Trigonal MgCd3Ge8 from first principles

MgCd3Ge8 was built from MgGe2 (R-3m; itself a constructed crystal) by replacing 75% of the Mg by Cd in an ordered pattern.

Method
r2SCAN: meta-GGA DFT (our DFT code), gave the structure
PBEsol: plane-wave DFT (our DFT code), relaxed for itself
MACE-MPA-0: machine-learned potential, relaxed for itself
PBEsol+D3(BJ): plane-wave DFT (VASP), at the r2SCAN geometry

Computing times, on virtual CPUs of a shared Intel Xeon server
Method | k-points | One run
r2SCAN (our DFT code) | 5×5×5 | 1.9 min on 1 CPU
PBEsol (our DFT code) | 5×5×5 | 71 s on 1 CPU
PBEsol+D3(BJ) (VASP) | 5×5×5 | not given
mBEEF (VASP) | 5×5×5 | not given
HSE06 (our DFT code) | 5×5×5 | 80 s on 8 CPUs
MACE-MPA-0 | n/a | under 1 s on 1 CPU
One run is the wall time to compute the 12-atom cell from scratch, at fixed geometry with those k-points, plus any analysis of its bands, orbitals and charges, which differs between methods.

The density of states is a broadened average over interpolated bands, and can be 20% or more from the value at the Fermi level itself.

Properties
Method | Formation energy (eV/atom) | Volume per atom (Å³) | Bulk modulus (GPa) | Density of states within 0.4 eV of E_F (states/eV per atom)
r2SCAN | 0.176 | 22.12 | n/a | 0.25
PBEsol | 0.134 | 21.70 | 54 | 0.31
MACE-MPA-0 | 0.128 | 22.49 | 44 | n/a
PBEsol+D3(BJ) | n/a | n/a | n/a | 0.30

It has no band gap in r2SCAN. It has none in HSE06 either.

Stability
At 0 K, r2SCAN finds no imaginary vibration at the zone centre. In r2SCAN it is unstable against its elements.

Structure
Trigonal, R-3m (No. 166, hexagonal axes), with a = 7.880 Å, c = 14.804 Å
Cd 9d (0, 1/2, 1/2)
Mg 3b (0, 0, 1/2)
Ge 18h (0.1635, 0.3269, 0.0417), 6c (0, 0, 0.3063)